Relaxed structures: Pnma GdGaO3(100) on Ia-3 Lu2O3(110)

2 cells of GdGaO3(100) on 1 of Lu2O3(110), with [01-1] along [1-1-1]; the film is strained by −3.1% and −4.5% in the plane and +3.9% along its normal. The learned potential PET-MAD placed the film on the substrate, for up to three pairs of terminations. DFT then relaxed up to 6 Å on each side of the interface, with the rest of the substrate held and the rest of the film rigid, and the same atoms of each slab alone.

The interface (28 Ga, 28 Gd, 40 Lu and 144 O atoms), relaxed in r2SCAN+rVV10:
240
Lattice="8.8676 0 0 -2.9559 8.3605 0 0 0 51.2" pbc="T T F"
O 4.967 0.748 6.784
O 5.231 7.742 6.785
Lu 1.667 4.94 6.857
O 3.803 4.956 6.862
Lu 4.214 2.812 7.049
O -0.438 5.33 6.952
O 1.951 2.932 7.126
Lu -1.708 7.018 7.069
Lu 7.052 1.133 7.229
O 6.278 3.157 7.177
Lu 4.241 6.384 8.363
O -0.742 8.266 8.394
O 1.949 6.173 8.524
Lu -1.437 4.136 8.614
O -0.464 2.188 8.679
Lu 1.444 8.334 8.697
O 6.373 6.112 8.792
Lu 1.635 1.945 8.995
O 3.904 2.103 9.039
O 6.568 0.085 9.054
O 6.369 3.146 10.405
O 3.954 5.439 10.377
Lu -1.287 7.152 10.356
O -0.446 5.077 10.498
Lu 7.564 1.327 10.568
Lu 1.678 5.506 10.589
O 1.973 3.367 10.657
O 0.807 7.6 10.74
O 0.82 0.745 10.754
Lu 4.249 3.291 10.805
O 3.788 8.356 12.079
Lu 7.194 4.319 12.158
O -2.252 6.504 12.164
O 3.659 1.77 12.314
Lu 1.478 2.09 12.399
Lu 4.434 6.27 12.399
O -0.704 2.41 12.483
O 2.252 6.037 12.633
Lu 1.674 8.222 12.639
O 5.079 4.185 12.718
Lu 7.586 0.906 13.969
O 2.123 3.41 14.045
O 0.971 0.819 14.13
O -0.832 4.946 14.053
Lu 4.238 2.858 14.209
Lu -1.674 7.038 14.209
O 0.449 7.459 14.288
O 5.463 1.048 14.373
Lu 1.282 5.364 14.449
O 4.941 7.134 14.365
O 5.208 4.094 15.699
O 7.896 2.046 15.784
Lu 1.282 2.229 15.779
O 2.507 6.411 15.934
Lu 4.434 0 16.019
Lu -1.478 4.18 16.019
O 3.405 1.95 16.104
O 0.703 4.267 16.339
Lu 4.63 6.132 16.259
O -1.985 6.315 16.254
Lu 4.63 2.997 17.589
O 5.463 0.901 17.75
O 0.971 1.226 17.673
O 0.449 7.312 17.665
Lu 7.586 1.322 17.829
Lu 1.674 5.503 17.829
O 4.941 7.541 17.908
O 6.744 3.414 17.985
O 3.788 4.951 17.993
Lu -1.674 7.454 18.069
O 0.822 4.181 19.307
Lu 4.226 0.151 19.4
O 3.662 2.331 19.403
Lu 1.473 2.092 19.61
O 6.631 5.949 19.569
Lu 4.455 6.264 19.646
O 2.273 6.614 19.703
O 8.158 1.85 19.858
Lu -1.274 4.027 19.851
O 2.104 0 19.983
Lu 1.72 5.119 21.192
O 5.02 0.813 21.305
O 5.101 7.554 21.342
O 3.942 5.004 21.355
Lu 4.229 2.876 21.475
O 2.035 2.976 21.544
O 6.349 3.281 21.537
Lu -1.668 7.029 21.521
O -0.436 5.218 21.614
Lu 7.178 1.145 21.726
O -0.39 2.275 22.946
O 2.017 6.282 22.907
O -0.717 8.289 22.948
Lu -1.386 4.108 23.095
Lu 4.167 6.487 23.051
Lu 1.503 8.283 23.199
Lu 1.607 1.87 23.253
O 6.579 0.107 23.512
O 6.325 5.954 23.458
O 3.827 2.224 23.647
O -1.248 4.168 25.311
O 4.25 6.384 25.309
O 1.402 2.337 25.369
O 1.595 8.309 25.395
Gd 6.458 6.092 25.667
Gd 3.606 1.952 25.825
O 1.707 5.608 26.047
O 7.704 1.522 26.072
O 2.189 0.039 26.307
O 5.167 4.181 26.274
Ga 0.565 0.98 26.444
Ga 6.625 2.977 26.437
Ga 3.464 5.133 26.447
Ga 0.664 7.101 26.464
Gd 3.517 8.142 26.518
Gd 0.525 3.921 26.727
O 5.317 1.853 27.415
O 2.904 3.545 27.444
O -0.654 6.017 27.404
O 5.834 7.707 27.357
O 0.848 1.834 28.131
O 7.323 3.538 28.123
O 3.801 5.998 28.107
O 1.382 7.697 28.128
Gd 4.932 3.876 28.717
Gd -0.996 8.05 28.705
O 6.78 0.22 28.916
O 0.873 4.416 28.991
Ga 5.001 7.136 29.128
Ga 5.023 0.845 29.151
Ga 2.05 2.953 29.2
Ga -0.895 5.045 29.185
O 3.236 1.473 29.336
O 6.184 5.664 29.342
Gd 8.006 1.966 29.656
Gd 2.121 6.174 29.66
O 5.631 2.355 30.301
O 3.274 4.018 30.315
O -0.292 6.548 30.31
O -2.658 8.206 30.292
O 1.158 2.369 30.934
O -1.147 4.021 30.943
O 4.114 6.55 30.934
O 1.809 8.201 30.943
Gd 3.591 1.984 31.61
Gd 6.547 6.164 31.61
O 7.644 1.436 31.87
O 1.732 5.616 31.87
Ga 0.57 0.845 32.06
Ga 6.482 2.936 32.06
Ga 3.526 5.026 32.06
Ga 0.57 7.116 32.06
O 2.364 0.256 32.247
O 5.32 4.436 32.247
Gd 0.505 3.887 32.506
Gd 3.461 8.068 32.506
O 5.243 1.85 33.175
O 2.938 3.498 33.184
O -0.669 6.03 33.175
O 5.894 7.679 33.184
O 0.809 1.851 33.813
O 7.371 3.499 33.807
O 3.765 6.031 33.813
O 1.46 7.68 33.807
Gd 4.939 3.886 34.483
Gd -0.973 8.067 34.483
O 6.798 0.256 34.742
O 0.887 4.436 34.742
Ga 5.004 0.845 34.931
Ga 2.048 2.935 34.93
Ga -0.908 5.025 34.931
Ga 5.004 7.116 34.93
O 3.21 1.435 35.12
O 6.166 5.615 35.12
Gd 8.025 1.983 35.379
Gd 2.113 6.163 35.379
O 3.287 4.02 36.049
O -2.624 8.2 36.049
O 5.593 2.369 36.054
O -0.319 6.55 36.054
O 1.158 2.369 36.678
O -1.147 4.021 36.687
O 4.114 6.55 36.678
O 1.809 8.201 36.687
Gd 3.591 1.984 37.355
Gd 6.547 6.164 37.355
O 7.644 1.436 37.614
O 1.732 5.616 37.614
Ga 0.57 0.845 37.804
Ga 6.482 2.936 37.804
Ga 3.526 5.026 37.804
Ga 0.57 7.116 37.804
O 2.364 0.256 37.991
O 5.32 4.436 37.991
Gd 0.505 3.887 38.25
Gd 3.461 8.068 38.25
O 5.243 1.85 38.919
O 2.938 3.498 38.928
O -0.669 6.03 38.919
O 5.894 7.679 38.928
O 0.815 1.865 39.533
O 7.357 3.5 39.534
O 3.771 6.045 39.533
O 1.445 7.68 39.534
Gd 4.947 3.894 40.187
Gd -0.965 8.074 40.187
O 6.794 0.238 40.493
O 0.883 4.419 40.493
Ga 4.986 0.837 40.669
Ga 2.051 2.916 40.67
Ga -0.926 5.017 40.669
Ga 5.007 7.096 40.67
O 3.207 1.435 40.892
O 6.163 5.615 40.892
Gd 8.046 2.008 41.125
Gd 2.134 6.188 41.125
O 5.649 2.364 41.7
O 3.27 4.049 41.703
O -0.262 6.544 41.7
O -2.642 8.229 41.703
O 1.166 2.328 42.383
O -1.184 3.988 42.38
O 4.122 6.508 42.383
O 1.772 8.168 42.38
Gd 3.54 1.909 43.183
Gd 6.496 6.09 43.183
Ga 0.592 0.671 43.431
Ga 6.314 2.895 43.427
Ga 3.548 4.851 43.431
Ga 0.402 7.075 43.427
O 7.834 1.708 43.59
O 1.922 5.889 43.59
O 2.36 0.236 43.864
Gd 0.589 4.003 43.877
O 5.316 4.416 43.864
Gd 3.545 8.184 43.877
O 5.344 1.607 44.403
O 2.655 3.509 44.406
O -0.567 5.787 44.403
O 5.611 7.689 44.406

The strained slab of Pnma GdGaO3(100) alone (28 Ga, 28 Gd and 84 O atoms), relaxed in r2SCAN+rVV10:
140
Lattice="8.8676 0 0 -2.9559 8.3605 0 0 0 32" pbc="T T F"
O 4.657 0.122 6.488
O 1.482 2.367 6.487
O -1.254 4.302 6.488
O 4.437 6.548 6.487
Gd 3.599 1.994 6.923
Gd 6.554 6.173 6.924
O 7.685 1.502 7.054
O 5.029 4.016 7.062
O 1.773 5.683 7.054
O -0.884 8.195 7.061
Ga 0.588 1.02 7.434
Ga 6.641 3.011 7.436
Ga 3.543 5.201 7.434
Ga 0.729 7.192 7.435
Gd 0.564 3.972 7.733
Gd 3.52 8.152 7.733
O 5.319 1.905 8.537
O 2.942 3.585 8.535
O -0.593 6.086 8.537
O 5.897 7.765 8.536
O 0.881 1.828 9.169
O 7.306 3.558 9.17
O 3.837 6.008 9.169
O 1.394 7.738 9.17
Gd 4.932 3.88 9.794
Gd -0.98 8.06 9.795
O 6.792 0.238 10.048
O 0.88 4.418 10.048
Ga 5.033 0.875 10.243
Ga 2.065 2.97 10.243
Ga -0.879 5.055 10.243
Ga 5.021 7.151 10.243
O 3.244 1.49 10.408
O 6.199 5.67 10.408
Gd 8.037 2.001 10.715
Gd 2.126 6.182 10.715
O 5.638 2.384 11.385
O 3.285 4.037 11.385
O -0.274 6.564 11.385
O -2.626 8.218 11.385
O 1.173 2.385 12.002
O -1.132 4.037 12.011
O 4.129 6.566 12.002
O 1.823 8.217 12.011
Gd 3.605 2 12.679
Gd 6.561 6.18 12.679
O 7.658 1.452 12.938
O 1.747 5.632 12.938
Ga 0.585 0.861 13.129
Ga 6.497 2.952 13.129
Ga 3.541 5.042 13.129
Ga 0.585 7.132 13.129
O 2.379 0.272 13.315
O 5.334 4.452 13.315
Gd 0.519 3.903 13.575
Gd 3.475 8.084 13.575
O 5.257 1.866 14.244
O -0.654 6.046 14.244
O 2.953 3.514 14.253
O 5.909 7.695 14.253
O 0.823 1.867 14.882
O 7.386 3.515 14.875
O 3.779 6.047 14.882
O 1.474 7.696 14.875
Gd 4.954 3.902 15.552
Gd -0.958 8.083 15.552
O 6.813 0.272 15.81
O 0.901 4.452 15.81
Ga 5.019 0.861 15.999
Ga 2.063 2.951 15.999
Ga -0.893 5.041 15.999
Ga 5.019 7.132 15.999
O 3.224 1.45 16.188
O 6.18 5.631 16.188
Gd 8.039 1.999 16.448
Gd 2.127 6.179 16.448
O 5.608 2.385 17.122
O 3.302 4.036 17.117
O -0.304 6.566 17.122
O -2.61 8.216 17.117
O 1.173 2.385 17.746
O 4.129 6.566 17.746
O -1.132 4.037 17.755
O 1.823 8.217 17.755
Gd 3.605 2 18.423
Gd 6.561 6.18 18.423
O 7.658 1.452 18.682
O 1.747 5.632 18.682
Ga 0.585 0.861 18.873
Ga 6.497 2.952 18.872
Ga 3.541 5.042 18.873
Ga 0.585 7.132 18.872
O 2.379 0.272 19.059
O 5.334 4.452 19.059
Gd 0.519 3.903 19.319
Gd 3.475 8.084 19.319
O 5.257 1.866 19.988
O 2.953 3.514 19.997
O -0.654 6.046 19.988
O 5.909 7.695 19.997
O 0.829 1.881 20.602
O 7.372 3.516 20.603
O 3.785 6.061 20.602
O 1.46 7.696 20.603
Gd 4.961 3.91 21.256
Gd -0.951 8.09 21.256
O 6.809 0.254 21.562
O 0.897 4.435 21.562
Ga 5.001 0.853 21.738
Ga 2.065 2.932 21.738
Ga -0.911 5.033 21.738
Ga 5.021 7.112 21.738
O 3.221 1.451 21.96
O 6.177 5.631 21.96
Gd 8.061 2.024 22.194
Gd 2.149 6.204 22.194
O 5.664 2.38 22.768
O 3.285 4.065 22.771
O -0.248 6.56 22.768
O -2.627 8.245 22.771
O -1.169 4.004 23.449
O 1.787 8.184 23.449
O 1.181 2.344 23.452
O 4.137 6.524 23.452
Gd 3.555 1.925 24.251
Gd 6.511 6.106 24.251
Ga 0.607 0.687 24.499
Ga 6.328 2.911 24.495
Ga 3.562 4.867 24.499
Ga 0.417 7.091 24.495
O 7.849 1.724 24.658
O 1.937 5.905 24.658
O 2.375 0.252 24.933
Gd 0.604 4.019 24.945
O 5.331 4.432 24.933
Gd 3.56 8.2 24.945
O 5.359 1.623 25.472
O 2.67 3.525 25.474
O -0.553 5.803 25.472
O 5.626 7.705 25.474

The interface (28 Ga, 28 Gd, 40 Lu and 144 O atoms), relaxed in r2SCAN+rVV10:
240
Lattice="8.8676 0 0 -2.9559 8.3605 0 0 0 51.2" pbc="T T F"
O 0.826 4.126 6.708
O 3.718 2.289 6.791
Lu 4.181 0.213 6.938
O 6.438 5.718 6.93
O 2.374 6.754 6.949
Lu 1.488 2.146 7.112
Lu 4.46 6.322 7.149
O 2.187 0.006 7.331
O 8.203 1.874 7.299
Lu -1.201 4.028 7.29
Lu 1.667 5.172 8.38
O 5.077 0.771 8.719
O 3.911 5.049 8.691
Lu -1.661 7.018 8.709
O 5.08 7.588 8.661
Lu 4.254 2.891 8.794
O -0.438 5.22 8.946
O 1.996 2.998 8.989
O 6.369 3.281 8.957
Lu 7.225 1.225 9.054
O -0.718 8.261 10.309
O 1.968 6.208 10.388
Lu 4.228 6.411 10.437
O -0.435 2.232 10.582
Lu -1.466 4.191 10.653
O 6.359 6.129 10.729
Lu 1.472 8.357 10.668
Lu 1.685 1.959 10.881
O 3.935 2.155 10.888
O 6.63 0.071 10.993
Lu -1.282 7.177 12.239
O 6.361 3.132 12.316
O 3.927 5.407 12.323
O -0.449 5.082 12.401
Lu 7.586 1.322 12.48
Lu 1.674 5.503 12.48
O 0.832 0.77 12.643
O 1.985 3.361 12.558
O 0.832 7.595 12.635
Lu 4.238 3.274 12.72
Lu 7.194 4.319 14.05
O 3.788 8.356 13.97
O -2.252 6.504 14.055
O 3.659 1.77 14.205
Lu 1.478 2.09 14.29
Lu 4.434 6.27 14.29
O -0.704 2.41 14.375
O 2.252 6.037 14.525
Lu 1.674 8.222 14.53
O 5.079 4.185 14.609
Lu 7.586 0.906 15.86
O 2.123 3.41 15.936
O -0.832 4.946 15.944
O 0.971 0.819 16.021
Lu 4.238 2.858 16.1
Lu -1.674 7.038 16.1
O 0.449 7.459 16.179
O 5.463 1.048 16.264
Lu 1.282 5.364 16.34
O 4.941 7.134 16.256
O 5.208 4.094 17.59
O 7.896 2.046 17.675
Lu 1.282 2.229 17.67
O 2.507 6.411 17.825
Lu 4.434 0 17.91
Lu -1.478 4.18 17.91
O 3.405 1.95 17.995
Lu 4.63 6.132 18.15
O -1.985 6.315 18.145
O 0.703 4.267 18.23
Lu 4.637 2.999 19.477
O 0.43 7.292 19.544
O 5.464 0.906 19.632
O 0.987 1.222 19.57
Lu 7.59 1.319 19.692
Lu 1.69 5.494 19.721
O 4.929 7.545 19.806
O 6.763 3.417 19.855
O 3.807 4.967 19.899
Lu -1.706 7.457 19.931
O 3.609 2.295 21.237
O 0.926 4.121 21.244
Lu 4.22 0.127 21.265
O 6.546 5.976 21.438
Lu 1.484 2.064 21.566
Lu 4.376 6.225 21.611
O 2.229 6.592 21.606
O 8.207 1.792 21.721
Lu -1.268 4.057 21.764
O -0.836 8.351 21.875
O 5.044 0.748 23.106
O 6.359 3.168 23.148
O 3.804 4.896 23.111
Lu 1.645 5.064 23.081
Lu 4.308 2.86 23.226
Lu -1.615 6.98 23.201
Lu 7.012 1.165 23.347
O -0.43 5.338 23.292
O 5.136 7.529 23.562
O 1.977 2.845 23.69
O 1.301 5.239 25.374
O -1.462 7.111 25.4
O 7.088 1.071 25.485
O 4.446 2.829 25.452
Gd 2.262 3.25 25.843
Gd 5.203 7.45 25.813
O 7.053 3.75 26.122
O 1.097 7.891 26.12
O 0.646 0.991 26.372
O 3.672 5.174 26.374
Ga 2.31 0.055 26.512
Ga 5.29 4.199 26.473
Ga 2.205 6.42 26.497
Ga -0.786 2.264 26.551
Gd -0.581 5.454 26.675
Gd 5.255 1.232 26.8
O 2.915 1.643 27.516
O 0.544 3.352 27.483
O 5.906 5.839 27.472
O 3.491 7.534 27.478
O 7.38 1.669 28.219
O 4.989 3.351 28.187
O 1.484 5.845 28.179
O -0.927 7.542 28.185
Gd 0.903 1.315 28.798
Gd 3.878 5.499 28.767
O -0.935 4.972 29.015
O 4.954 0.775 29.073
Ga 0.822 4.342 29.239
Ga -2.133 6.412 29.215
Ga 6.724 0.159 29.272
Ga 3.781 2.242 29.267
O 2.608 3.724 29.421
O 5.554 7.89 29.415
Gd 6.685 3.231 29.734
Gd 0.756 7.376 29.736
O 2.56 1.165 30.39
O 0.215 2.84 30.381
O 5.528 5.339 30.375
O 3.173 7.007 30.38
O 6.983 1.191 31.012
O 4.657 2.814 31.021
O 1.071 5.372 31.012
O -1.254 6.995 31.021
Gd 2.245 3.207 31.689
Gd 5.201 7.387 31.689
O 7.069 3.748 31.948
O 1.158 7.929 31.948
Ga 2.312 0.164 32.138
Ga -0.644 2.254 32.138
Ga 5.268 4.344 32.138
Ga 2.312 6.434 32.138
O 0.51 0.759 32.325
O 3.466 4.939 32.325
Gd 5.334 1.302 32.584
Gd -0.578 5.482 32.584
O 2.922 1.694 33.254
O 0.6 3.317 33.262
O 5.878 5.874 33.254
O 3.556 7.497 33.262
O 7.355 1.694 33.892
O 5.033 3.318 33.885
O 1.444 5.874 33.892
O -0.879 7.498 33.885
Gd 0.901 1.301 34.561
Gd 3.857 5.482 34.561
O 4.944 0.759 34.82
O -0.968 4.939 34.82
Ga 6.746 0.164 35.008
Ga 3.791 2.254 35.009
Ga 0.834 4.344 35.008
Ga -2.121 6.434 35.009
O 2.636 3.749 35.198
O 5.592 7.929 35.198
Gd 6.68 3.207 35.457
Gd 0.769 7.388 35.457
O 2.549 1.19 36.132
O 0.225 2.814 36.127
O 5.505 5.371 36.132
O 3.181 6.994 36.127
O 6.983 1.191 36.756
O 4.657 2.814 36.765
O 1.071 5.372 36.756
O -1.254 6.995 36.765
Gd 2.245 3.207 37.433
Gd 5.201 7.387 37.433
O 7.069 3.748 37.692
O 1.158 7.929 37.692
Ga 2.312 0.164 37.882
Ga -0.644 2.254 37.882
Ga 5.268 4.344 37.882
Ga 2.312 6.434 37.882
O 0.51 0.759 38.069
O 3.466 4.939 38.069
Gd 5.334 1.302 38.328
Gd -0.578 5.482 38.328
O 2.922 1.694 38.998
O 0.6 3.317 39.006
O 5.878 5.874 38.998
O 3.556 7.497 39.006
O 7.344 1.683 39.611
O 5.027 3.331 39.612
O 1.432 5.864 39.611
O -0.885 7.511 39.612
Gd 0.897 1.292 40.266
Gd 3.853 5.472 40.266
O 4.959 0.768 40.572
O -0.953 4.948 40.572
Ga 6.765 0.168 40.748
Ga 3.792 2.274 40.748
Ga 0.853 4.348 40.748
Ga -2.12 6.454 40.748
O 2.635 3.752 40.97
O 5.591 7.932 40.97
Gd 6.664 3.179 41.203
Gd 0.752 7.359 41.203
O 2.573 1.139 41.778
O 0.192 2.821 41.781
O 5.529 5.319 41.778
O 3.147 7.001 41.781
O 7.025 1.198 42.461
O 4.676 2.86 42.459
O 1.113 5.378 42.461
O -1.236 7.04 42.459
Gd 2.299 3.279 43.261
Gd 5.255 7.459 43.261
Ga 2.294 0.336 43.505
Ga -0.472 2.291 43.509
Ga 5.25 4.516 43.505
Ga 2.484 6.472 43.509
O 6.875 3.478 43.668
O 0.964 7.658 43.668
O 0.527 0.77 43.943
O 3.483 4.95 43.943
Gd 5.253 1.183 43.955
Gd -0.659 5.363 43.955
O 3.185 1.679 44.481
O 0.496 3.58 44.484
O 6.141 5.859 44.481
O 3.452 7.761 44.484
